Relaxed structures from a DFT study of these cases:
- (dimethylamino)dimethyl(octyl)silane adsorbed on amorphous Al2O3 with 7.2 OH per nm²
- the reaction O-H* + SiMe2(nOct)(NMe2) → O-SiMe2(nOct)* + HNMe2 (SiMe2(nOct)(NMe2) = (dimethylamino)dimethyl(octyl)silane) on amorphous Al2O3 with 7.2 OH per nm²
- the reaction SiMe2(nOct)(NMe2) → SiMe2(nOct)* + NMe2* (SiMe2(nOct)(NMe2) = (dimethylamino)dimethyl(octyl)silane) on amorphous Al2O3 with 7.2 OH per nm²

They can include metastable forms and reference structures, such as a clean host or a free molecule. Learned potentials proposed many of the starting structures, and made any amorphous part.

A slab (Al72C12H57NO122Si), relaxed in r2SCAN+rVV10 with the first 104 atoms held:
265
Lattice="14.9465 0 0 -0.4733 14.8365 0 0 0 35" pbc="T T F"
H 10.179 3.767 6
H 2.469 11.185 6
H 1.038 0.044 6.198
H 8.275 7.462 6.198
H 3.041 3.541 6.731
H 10.277 10.959 6.731
O 0.355 0.411 6.761
O 10.582 3.503 6.828
O 7.592 7.829 6.761
O 2.872 10.921 6.828
H 12.92 3.476 7.071
H 5.21 10.894 7.071
O 3.419 3.941 7.52
O 10.655 11.36 7.52
H 5.532 0.909 7.611
H 12.769 8.327 7.611
O 12.959 4.206 7.703
H 6.51 6.627 7.696
O 5.249 11.624 7.703
H 13.746 14.045 7.696
O 0.908 3.279 7.923
O 9.609 5.759 7.856
O 8.144 10.697 7.923
O 1.899 13.177 7.856
O 2.869 1.349 8.008
O 5.553 1.782 8.013
O 10.106 8.767 8.008
O 12.79 9.2 8.013
O 9.796 0.95 8.106
Al 0.861 1.464 8.097
Al 9.611 2.621 8.104
O 7.967 3.343 8.13
Al 11.228 4.802 8.081
O 2.086 8.368 8.106
Al 8.097 8.882 8.097
Al 1.901 10.039 8.104
O 0.257 10.761 8.13
Al 3.518 12.22 8.081
O 6.422 5.827 8.281
O 13.659 13.245 8.281
Al 8.092 5.105 8.485
Al 0.382 12.523 8.485
Al 4.02 2.601 8.626
O 11.853 6.381 8.639
Al 11.257 10.019 8.626
O 4.143 13.8 8.639
O 14.058 1.818 8.656
O 6.348 9.236 8.656
Al 2.06 4.405 8.78
Al 10.14 7.227 8.85
Al 9.296 11.824 8.78
Al 2.43 14.646 8.85
Al 14.329 3.702 8.858
Al 6.62 11.12 8.858
O 3.364 5.818 9.201
O 10.6 13.236 9.201
Al 6.812 2.434 9.336
O 10.482 3.667 9.326
Al 14.048 9.853 9.336
O 2.772 11.086 9.326
Al 10.332 0.011 9.432
O 1.192 0.202 9.424
Al 2.622 7.429 9.432
O 8.428 7.62 9.424
O 5.396 3.583 9.509
O 0.506 5.039 9.528
Al 5.085 5.312 9.5
O 12.633 11.001 9.509
O 7.743 12.458 9.528
Al 12.322 12.73 9.5
O 2.82 3.28 9.972
O 10.057 10.698 9.972
Al 12.64 7.015 10.114
Al 4.93 14.433 10.114
O 6.635 0.832 10.174
Al 13.199 1.684 10.16
O 8.344 5.219 10.245
O 13.872 8.251 10.174
Al 5.489 9.102 10.16
O 0.634 12.638 10.245
O 11.574 0.961 10.329
O 3.864 8.38 10.329
O 13.266 3.426 10.36
O 5.556 10.844 10.36
O 3.74 0.205 10.503
O 10.977 7.623 10.503
O 8.234 2.634 10.619
O 0.524 10.052 10.619
Al 7.493 6.852 10.739
O 1.411 7.275 10.674
Al -0.216 14.27 10.739
O 8.648 14.694 10.674
Al 9.451 3.925 10.782
Al 1.741 11.344 10.782
O 5.783 6.028 10.955
O 13.02 13.446 10.955
O 13.334 5.786 11.122
O 5.624 13.205 11.122
Al 0.322 5.853 11.183
Al 7.559 13.271 11.183
O 14.385 0.993 11.252
O 6.675 8.411 11.252
Al 7.978 1.094 11.604
Al 0.268 8.512 11.604
Al 2.657 3.556 11.64
Al 9.899 10.97 11.641
Al 12.512 4.326 11.7
Al 4.799 11.747 11.702
O 10.707 4.466 11.951
O 2.999 11.88 11.952
Al 2.94 0.414 12.088
Al 11.054 0.919 12.083
Al 10.174 7.826 12.086
Al 3.337 8.34 12.084
O 1.123 4.379 12.19
O 8.616 6.933 12.215
O 8.361 11.788 12.188
O 0.91 14.358 12.209
O 4.001 4.34 12.493
O 11.236 11.757 12.504
O 9.554 1.7 12.567
O 2.82 2.105 12.58
O 0.145 6.921 12.623
O 1.837 9.118 12.573
O 10.056 9.515 12.577
O 7.391 14.338 12.62
O 12.363 2.051 12.657
Al 5.18 5.749 12.69
O 4.651 9.466 12.664
Al 12.43 13.165 12.692
O 6.644 1.697 12.761
O 13.859 9.111 12.76
Al 13.955 1.24 12.898
Al 6.239 8.655 12.897
O 3.724 6.923 13.066
O 10.976 14.342 13.068
O 11.37 7.179 13.183
O 3.674 14.613 13.172
O 6.65 4.768 13.319
O 13.869 12.181 13.335
O 12.701 4.541 13.512
O 6.229 7.065 13.533
O 4.988 11.95 13.516
O 13.486 14.488 13.544
Al 7.814 6.281 13.71
Al 0.132 13.714 13.72
Al 5.429 0.788 13.769
Al 6.655 3.11 13.823
Al 10.843 4.879 13.805
Al 12.655 8.199 13.776
Al 13.878 10.52 13.834
Al 3.121 12.289 13.819
Al 0.681 3.849 13.87
Al 7.92 11.254 13.866
O 14.482 2.52 13.953
Al 3.671 3.426 14.035
O 6.782 9.917 13.967
Al 10.902 10.843 14.044
Al 9.49 2.058 14.308
O 9.114 5.163 14.336
Al 0.343 6.883 14.328
Al 1.771 9.473 14.318
O 1.391 12.553 14.293
Al 7.588 14.292 14.323
O 5.068 2.454 14.483
Al 12.561 2.803 14.454
O 10.802 3.182 14.532
O 12.288 9.86 14.503
Al 4.842 10.213 14.462
O 3.086 10.592 14.544
H 0.978 11.669 14.63
H 8.699 4.257 14.661
O 8.081 2.923 14.8
O 2.054 3.141 14.784
O 0.106 5.207 14.808
O 0.349 10.311 14.809
O 9.287 10.529 14.788
O 7.352 12.616 14.795
O 1.383 0.042 14.925
O 9.512 0.335 14.879
O 3.986 5.086 14.892
Al 3.51 6.976 14.941
O 13.623 7.22 14.918
O 8.545 7.441 14.946
O 1.797 7.748 14.884
O 11.179 12.495 14.914
Al 10.754 14.4 14.939
O 5.923 14.633 14.893
Al 13.166 5.442 15.095
Al 5.462 12.859 15.092
O 12.321 1.108 15.17
O 4.609 8.516 15.179
O 3.684 13.191 15.345
O 11.389 5.758 15.35
Al 8.74 9.049 15.643
Al 1.561 1.648 15.652
O 13.111 3.799 15.944
H 4.098 5.008 15.854
Al 9.858 6.509 15.868
O 5.401 11.215 15.941
H 11.24 12.433 15.883
Al 2.24 14.049 15.932
H 12.773 0.955 16.009
H 5.049 8.372 16.025
H 13.913 3.404 16.343
H 6.202 10.82 16.344
O 3.059 0.969 16.403
O 10.235 8.295 16.38
H 5.692 3.762 16.538
O 3.59 6.648 16.699
O 10.854 14.078 16.694
O 0.302 2.148 16.754
O 7.514 9.574 16.758
H 10.903 8.626 16.979
H 6.067 0.668 17.193
H 3.557 1.385 17.188
H 8.147 14.218 17.244
H 7.525 1.584 17.312
O 9.183 5.785 17.278
H 3.124 7.234 17.294
O 1.545 13.347 17.339
H 10.45 14.681 17.317
H 6.639 13.334 17.384
H 0.138 1.588 17.515
H 1.63 12.408 17.501
C 5.939 4.055 17.562
H 6.976 4.405 17.551
H 9.552 4.952 17.57
H 7.452 9.164 17.622
H 5.314 4.904 17.847
C 6.731 1.14 17.928
H 8.747 12.074 17.965
C 7.459 13.774 17.972
H 3.252 3.978 18.197
N 4.048 2.066 18.627
H 2.059 2.758 18.646
Si 5.758 2.562 18.657
H 6.461 11.353 18.698
C 8.169 12.641 18.702
C 7.344 0.058 18.823
C 3.066 3.13 18.858
H 2.751 0.504 19.208
H 8.628 10.067 19.195
H 4.459 0.102 19.274
C 7.227 11.677 19.414
H 8.898 13.054 19.41
H 8.131 0.49 19.453
C 3.738 0.899 19.463
H 6.126 14.485 19.514
H 6.309 9.101 19.555
H 3.079 3.491 19.896
H 8.322 7.656 19.975
C 7.94 10.446 19.962
H 6.69 12.183 20.225
C 6.284 2.948 20.411
H 7.32 3.295 20.424
C 6.994 9.326 20.383
H 3.754 1.14 20.534
H 5.672 3.741 20.848
C 7.725 8.056 20.799
H 8.574 10.727 20.811
H 6.221 2.075 21.064
H 7.029 7.274 21.109
H 6.356 9.679 21.2
H 8.402 8.252 21.634

A slab (Al72C12H57NO122Si), relaxed in r2SCAN+rVV10 with the first 104 atoms held:
265
Lattice="14.9465 0 0 -0.4733 14.8365 0 0 0 35" pbc="T T F"
H 10.179 3.767 6
H 2.469 11.185 6
H 1.038 0.044 6.198
H 8.275 7.462 6.198
H 3.041 3.541 6.731
H 10.277 10.959 6.731
O 0.355 0.411 6.761
O 10.582 3.503 6.828
O 7.592 7.829 6.761
O 2.872 10.921 6.828
H 12.92 3.476 7.071
H 5.21 10.894 7.071
O 3.419 3.941 7.52
O 10.655 11.36 7.52
H 5.532 0.909 7.611
H 12.769 8.327 7.611
O 12.959 4.206 7.703
H 6.51 6.627 7.696
O 5.249 11.624 7.703
H 13.746 14.045 7.696
O 0.908 3.279 7.923
O 9.609 5.759 7.856
O 8.144 10.697 7.923
O 1.899 13.177 7.856
O 2.869 1.349 8.008
O 5.553 1.782 8.013
O 10.106 8.767 8.008
O 12.79 9.2 8.013
O 9.796 0.95 8.106
Al 0.861 1.464 8.097
Al 9.611 2.621 8.104
O 7.967 3.343 8.13
Al 11.228 4.802 8.081
O 2.086 8.368 8.106
Al 8.097 8.882 8.097
Al 1.901 10.039 8.104
O 0.257 10.761 8.13
Al 3.518 12.22 8.081
O 6.422 5.827 8.281
O 13.659 13.245 8.281
Al 8.092 5.105 8.485
Al 0.382 12.523 8.485
Al 4.02 2.601 8.626
O 11.853 6.381 8.639
Al 11.257 10.019 8.626
O 4.143 13.8 8.639
O 14.058 1.818 8.656
O 6.348 9.236 8.656
Al 2.06 4.405 8.78
Al 10.14 7.227 8.85
Al 9.296 11.824 8.78
Al 2.43 14.646 8.85
Al 14.329 3.702 8.858
Al 6.62 11.12 8.858
O 3.364 5.818 9.201
O 10.6 13.236 9.201
Al 6.812 2.434 9.336
O 10.482 3.667 9.326
Al 14.048 9.853 9.336
O 2.772 11.086 9.326
Al 10.332 0.011 9.432
O 1.192 0.202 9.424
Al 2.622 7.429 9.432
O 8.428 7.62 9.424
O 5.396 3.583 9.509
O 0.506 5.039 9.528
Al 5.085 5.312 9.5
O 12.633 11.001 9.509
O 7.743 12.458 9.528
Al 12.322 12.73 9.5
O 2.82 3.28 9.972
O 10.057 10.698 9.972
Al 12.64 7.015 10.114
Al 4.93 14.433 10.114
O 6.635 0.832 10.174
Al 13.199 1.684 10.16
O 8.344 5.219 10.245
O 13.872 8.251 10.174
Al 5.489 9.102 10.16
O 0.634 12.638 10.245
O 11.574 0.961 10.329
O 3.864 8.38 10.329
O 13.266 3.426 10.36
O 5.556 10.844 10.36
O 3.74 0.205 10.503
O 10.977 7.623 10.503
O 8.234 2.634 10.619
O 0.524 10.052 10.619
Al 7.493 6.852 10.739
O 1.411 7.275 10.674
Al -0.216 14.27 10.739
O 8.648 14.694 10.674
Al 9.451 3.925 10.782
Al 1.741 11.344 10.782
O 5.783 6.028 10.955
O 13.02 13.446 10.955
O 13.334 5.786 11.122
O 5.624 13.205 11.122
Al 0.322 5.853 11.183
Al 7.559 13.271 11.183
O 14.385 0.993 11.252
O 6.675 8.411 11.252
Al 7.978 1.094 11.604
Al 0.268 8.512 11.604
Al 2.661 3.528 11.646
Al 9.884 10.978 11.644
Al 12.511 4.328 11.698
Al 4.806 11.743 11.713
O 3.001 11.912 11.942
O 10.706 4.455 11.957
Al 2.931 0.38 12.085
Al 11.048 0.92 12.084
Al 10.18 7.835 12.089
Al 3.344 8.345 12.079
O 1.122 4.364 12.183
O 8.627 6.923 12.204
O 8.357 11.813 12.208
O 0.899 14.346 12.207
O 3.996 4.325 12.508
O 11.239 11.762 12.494
O 9.546 1.705 12.564
O 2.836 2.068 12.576
O 0.144 6.92 12.621
O 1.848 9.127 12.569
O 4.658 9.461 12.649
O 10.054 9.525 12.582
O 7.383 14.339 12.621
O 6.595 1.676 12.748
O 12.364 2.047 12.667
Al 5.18 5.743 12.684
Al 12.419 13.172 12.688
O 13.897 9.126 12.785
Al 13.954 1.242 12.897
Al 6.242 8.654 12.902
O 3.724 6.916 13.052
O 10.955 14.342 13.069
O 11.396 7.221 13.173
O 3.621 14.521 13.216
O 6.629 4.744 13.322
O 13.903 12.2 13.324
O 12.699 4.519 13.51
O 6.235 7.053 13.526
O 5.031 11.948 13.504
O 13.458 14.488 13.529
Al 7.819 6.266 13.691
Al 0.105 13.709 13.705
Al 5.41 0.734 13.766
Al 6.622 3.08 13.825
Al 10.827 4.827 13.811
Al 12.669 8.229 13.784
Al 13.913 10.544 13.844
Al 3.251 12.419 13.817
Al 0.672 3.863 13.862
Al 7.883 11.303 13.894
O 14.501 2.501 13.979
O 6.807 9.916 13.956
Al 10.907 10.855 14.035
Al 3.669 3.434 14.056
Al 9.468 2.039 14.308
O 9.098 5.129 14.325
Al 0.345 6.907 14.327
Al 1.811 9.526 14.307
Al 7.561 14.277 14.321
Al 4.853 10.283 14.412
O 1.463 12.657 14.374
O 5.035 2.411 14.509
Al 12.557 2.788 14.473
O 10.793 3.147 14.545
O 12.312 9.896 14.5
O 3.101 10.672 14.527
H 8.67 4.23 14.646
H 1.077 11.738 14.664
O 8.052 2.895 14.795
O 2.043 3.142 14.772
O 0.106 5.223 14.797
O 0.4 10.389 14.808
O 9.287 10.571 14.783
O 1.273 0.067 14.908
O 9.497 0.325 14.869
O 3.967 5.087 14.911
Al 3.512 7.008 14.914
O 13.624 7.231 14.924
O 8.582 7.439 14.886
O 1.795 7.783 14.876
O 11.223 12.507 14.901
O 7.366 12.636 14.908
Al 10.737 14.395 14.943
O 5.93 14.673 14.924
Al 13.163 5.449 15.075
O 4.588 8.552 15.127
O 12.327 1.094 15.195
O 11.381 5.744 15.317
O 3.713 13.215 15.461
Al 1.457 1.665 15.607
Al 8.77 9.05 15.566
Al 5.517 12.952 15.585
Al 9.879 6.533 15.842
Al 2.118 13.958 15.845
O 13.106 3.812 15.938
H 4.008 5.056 15.884
H 11.321 12.432 15.865
H 12.871 0.911 15.97
H 4.878 8.466 16.043
O 5.433 11.132 15.961
O 10.291 8.318 16.288
H 6.223 10.678 16.325
O 2.945 0.922 16.36
H 13.899 3.415 16.358
H 3.734 1.326 16.718
O 3.617 6.713 16.68
O 7.566 9.478 16.745
O 10.785 14.048 16.695
O 0.248 2.178 16.753
H 5.702 0.638 16.928
H 10.882 8.636 16.969
H 7.538 14.813 16.991
O 9.191 5.903 17.284
H 3.005 7.172 17.254
H 7.992 13.138 17.348
O 1.41 13.357 17.301
H 10.518 14.73 17.31
H 7.356 8.801 17.393
H 1.14 12.44 17.354
H 9.34 4.993 17.534
H 0.259 1.784 17.627
N 5.909 13.574 17.558
C 7.35 13.963 17.649
H 3.957 10.9 17.809
C 5.103 14.809 17.784
H 4.054 14.54 17.906
H 7.353 10.871 18.336
H 3.104 12.296 18.466
H 5.913 0.491 18.683
C 3.907 11.578 18.659
H 7.608 14.268 18.667
Si 5.512 12.45 18.969
C 6.968 11.33 19.246
H 3.643 11.014 19.557
H 7.79 11.863 19.727
H 6.662 10.525 19.92
H 7.097 0.308 20.488
C 5.264 13.453 20.544
H 4.358 14.065 20.458
C 6.405 14.286 21.133
H 7.327 13.693 21.164
H 5 12.672 21.272
H 7.881 1.679 22.446
H 5.652 0.549 22.517
C 6.108 14.804 22.536
H 8.637 0.243 23.107
C 7.705 0.822 23.108
H 5.92 13.952 23.201
H 8.701 3.055 24.419
C 7.427 1.325 24.518
H 6.49 1.894 24.523
H 9.487 1.628 25.063
C 8.547 2.193 25.079
H 7.265 0.468 25.183
H 9.547 4.443 26.413
C 8.28 2.685 26.495
H 7.338 3.244 26.511
C 9.404 3.558 27.037
H 10.35 3.012 27.054
H 8.133 1.822 27.153
H 9.198 3.897 28.054

A slab (Al72C12H57NO122Si), relaxed in r2SCAN+rVV10 with the first 104 atoms held:
265
Lattice="14.9465 0 0 -0.4733 14.8365 0 0 0 35" pbc="T T F"
H 10.179 3.767 6
H 2.469 11.185 6
H 1.038 0.044 6.198
H 8.275 7.462 6.198
H 3.041 3.541 6.731
H 10.277 10.959 6.731
O 0.355 0.411 6.761
O 10.582 3.503 6.828
O 7.592 7.829 6.761
O 2.872 10.921 6.828
H 12.92 3.476 7.071
H 5.21 10.894 7.071
O 3.419 3.941 7.52
O 10.655 11.36 7.52
H 5.532 0.909 7.611
H 12.769 8.327 7.611
O 12.959 4.206 7.703
H 6.51 6.627 7.696
O 5.249 11.624 7.703
H 13.746 14.045 7.696
O 0.908 3.279 7.923
O 9.609 5.759 7.856
O 8.144 10.697 7.923
O 1.899 13.177 7.856
O 2.869 1.349 8.008
O 5.553 1.782 8.013
O 10.106 8.767 8.008
O 12.79 9.2 8.013
O 9.796 0.95 8.106
Al 0.861 1.464 8.097
Al 9.611 2.621 8.104
O 7.967 3.343 8.13
Al 11.228 4.802 8.081
O 2.086 8.368 8.106
Al 8.097 8.882 8.097
Al 1.901 10.039 8.104
O 0.257 10.761 8.13
Al 3.518 12.22 8.081
O 6.422 5.827 8.281
O 13.659 13.245 8.281
Al 8.092 5.105 8.485
Al 0.382 12.523 8.485
Al 4.02 2.601 8.626
O 11.853 6.381 8.639
Al 11.257 10.019 8.626
O 4.143 13.8 8.639
O 14.058 1.818 8.656
O 6.348 9.236 8.656
Al 2.06 4.405 8.78
Al 10.14 7.227 8.85
Al 9.296 11.824 8.78
Al 2.43 14.646 8.85
Al 14.329 3.702 8.858
Al 6.62 11.12 8.858
O 3.364 5.818 9.201
O 10.6 13.236 9.201
Al 6.812 2.434 9.336
O 10.482 3.667 9.326
Al 14.048 9.853 9.336
O 2.772 11.086 9.326
Al 10.332 0.011 9.432
O 1.192 0.202 9.424
Al 2.622 7.429 9.432
O 8.428 7.62 9.424
O 5.396 3.583 9.509
O 0.506 5.039 9.528
Al 5.085 5.312 9.5
O 12.633 11.001 9.509
O 7.743 12.458 9.528
Al 12.322 12.73 9.5
O 2.82 3.28 9.972
O 10.057 10.698 9.972
Al 12.64 7.015 10.114
Al 4.93 14.433 10.114
O 6.635 0.832 10.174
Al 13.199 1.684 10.16
O 8.344 5.219 10.245
O 13.872 8.251 10.174
Al 5.489 9.102 10.16
O 0.634 12.638 10.245
O 11.574 0.961 10.329
O 3.864 8.38 10.329
O 13.266 3.426 10.36
O 5.556 10.844 10.36
O 3.74 0.205 10.503
O 10.977 7.623 10.503
O 8.234 2.634 10.619
O 0.524 10.052 10.619
Al 7.493 6.852 10.739
O 1.411 7.275 10.674
Al -0.216 14.27 10.739
O 8.648 14.694 10.674
Al 9.451 3.925 10.782
Al 1.741 11.344 10.782
O 5.783 6.028 10.955
O 13.02 13.446 10.955
O 13.334 5.786 11.122
O 5.624 13.205 11.122
Al 0.322 5.853 11.183
Al 7.559 13.271 11.183
O 14.385 0.993 11.252
O 6.675 8.411 11.252
Al 7.978 1.094 11.604
Al 0.268 8.512 11.604
Al 2.662 3.556 11.643
Al 9.898 10.971 11.642
Al 12.512 4.328 11.701
Al 4.802 11.745 11.703
O 10.707 4.468 11.95
O 2.999 11.879 11.953
Al 2.941 0.413 12.089
Al 11.051 0.92 12.081
Al 10.176 7.828 12.087
Al 3.34 8.341 12.085
O 1.127 4.378 12.194
O 8.62 6.934 12.207
O 8.361 11.791 12.193
O 0.909 14.356 12.212
O 4.006 4.341 12.499
O 11.236 11.759 12.507
O 9.553 1.699 12.568
O 2.825 2.102 12.577
O 0.146 6.921 12.623
O 1.838 9.118 12.571
O 10.06 9.517 12.579
O 7.386 14.338 12.619
O 12.361 2.047 12.659
Al 5.184 5.753 12.687
O 4.652 9.468 12.662
Al 12.427 13.167 12.688
O 6.637 1.693 12.764
O 13.866 9.112 12.764
Al 13.957 1.243 12.897
Al 6.241 8.66 12.898
O 3.727 6.925 13.067
O 10.964 14.338 13.063
O 11.376 7.178 13.177
O 3.672 14.615 13.179
O 6.651 4.774 13.312
O 13.872 12.185 13.335
O 12.7 4.545 13.512
O 6.232 7.069 13.532
O 4.994 11.949 13.515
O 13.472 14.488 13.533
Al 7.821 6.292 13.706
Al 0.118 13.716 13.721
Al 5.42 0.794 13.786
Al 6.653 3.115 13.813
Al 10.843 4.892 13.805
Al 12.66 8.197 13.777
Al 13.88 10.523 13.834
Al 3.126 12.281 13.813
Al 0.686 3.842 13.877
Al 7.918 11.26 13.872
O 14.476 2.524 13.95
Al 3.676 3.433 14.044
O 6.78 9.924 13.967
Al 10.901 10.843 14.045
Al 9.493 2.063 14.308
O 9.112 5.17 14.337
Al 0.345 6.877 14.328
Al 1.77 9.472 14.316
O 1.396 12.568 14.314
Al 7.579 14.299 14.321
O 5.075 2.465 14.495
Al 12.558 2.805 14.451
O 10.8 3.193 14.529
O 12.29 9.862 14.497
Al 4.847 10.214 14.465
O 3.088 10.588 14.539
H 8.697 4.259 14.644
H 0.982 11.678 14.646
O 8.081 2.932 14.785
O 2.062 3.129 14.787
O 0.109 5.203 14.811
O 0.356 10.324 14.807
O 9.286 10.534 14.792
O 7.35 12.624 14.806
O 1.339 0.04 14.936
O 9.497 0.338 14.883
O 3.97 5.084 14.905
Al 3.513 6.981 14.942
O 13.628 7.22 14.919
O 8.565 7.462 14.913
O 1.797 7.749 14.884
O 11.182 12.501 14.921
Al 10.743 14.403 14.926
O 5.92 14.64 14.914
Al 13.163 5.442 15.1
Al 5.456 12.858 15.1
O 12.303 1.108 15.165
O 4.613 8.518 15.18
O 3.682 13.17 15.337
O 11.387 5.767 15.351
Al 1.592 1.634 15.667
Al 8.742 9.051 15.651
O 13.115 3.794 15.944
H 4.009 5.022 15.876
Al 9.853 6.515 15.877
O 5.402 11.216 15.946
H 11.225 12.441 15.891
Al 2.204 13.992 15.893
H 5.061 8.371 16.022
H 12.566 1.013 16.089
O 3.094 0.899 16.348
H 13.93 3.416 16.334
O 10.216 8.288 16.41
H 6.198 10.819 16.356
O 3.597 6.644 16.696
O 10.828 14.136 16.698
O 0.394 2.199 16.8
O 7.493 9.562 16.751
H 6.771 2.621 16.944
H 10.853 8.636 17.037
H 12.018 10.352 17.005
H 3.657 1.204 17.138
H 10.184 14.581 17.248
O 9.141 5.824 17.279
H 3.124 7.209 17.306
O 1.515 13.292 17.308
H 9.106 4.876 17.394
H 9.823 11.501 17.372
H 7.96 12.966 17.434
H 5.962 14.552 17.385
H 0.111 1.591 17.486
H 1.642 12.361 17.488
H 7.468 9.165 17.623
H 4.538 3.696 17.706
H 14.312 9.75 17.681
H 14.085 11.492 17.826
C 6.983 2.657 18.015
H 2.836 3.287 17.998
H 8.034 2.377 18.136
C 12.261 10.353 18.076
C 13.767 10.525 18.224
C 3.852 3.209 18.399
H 6.881 3.691 18.352
H 11.968 9.37 18.475
C 9.962 11.405 18.456
H 11.84 12.419 18.47
C 7.832 12.846 18.518
C 5.884 14.549 18.481
N 4.216 1.797 18.565
H 9.535 10.432 18.733
H 7.142 12.004 18.651
H 5.095 13.832 18.736
C 11.453 11.441 18.775
H 8.431 0.089 18.979
H 2.253 1.165 18.992
Si 5.913 1.47 18.97
C 9.19 12.531 19.14
H 9.809 13.435 19.097
C 7.222 14.119 19.1
H 3.875 3.765 19.346
H 14.064 10.485 19.275
C 3.25 1.121 19.44
H 3.507 0.066 19.546
H 11.606 11.369 19.859
H 9.068 12.306 20.207
H 7.1 13.998 20.182
H 3.201 1.582 20.434
C 6.164 1.714 20.809
H 7.224 1.654 21.066
H 5.808 2.697 21.128
H 5.639 0.961 21.402
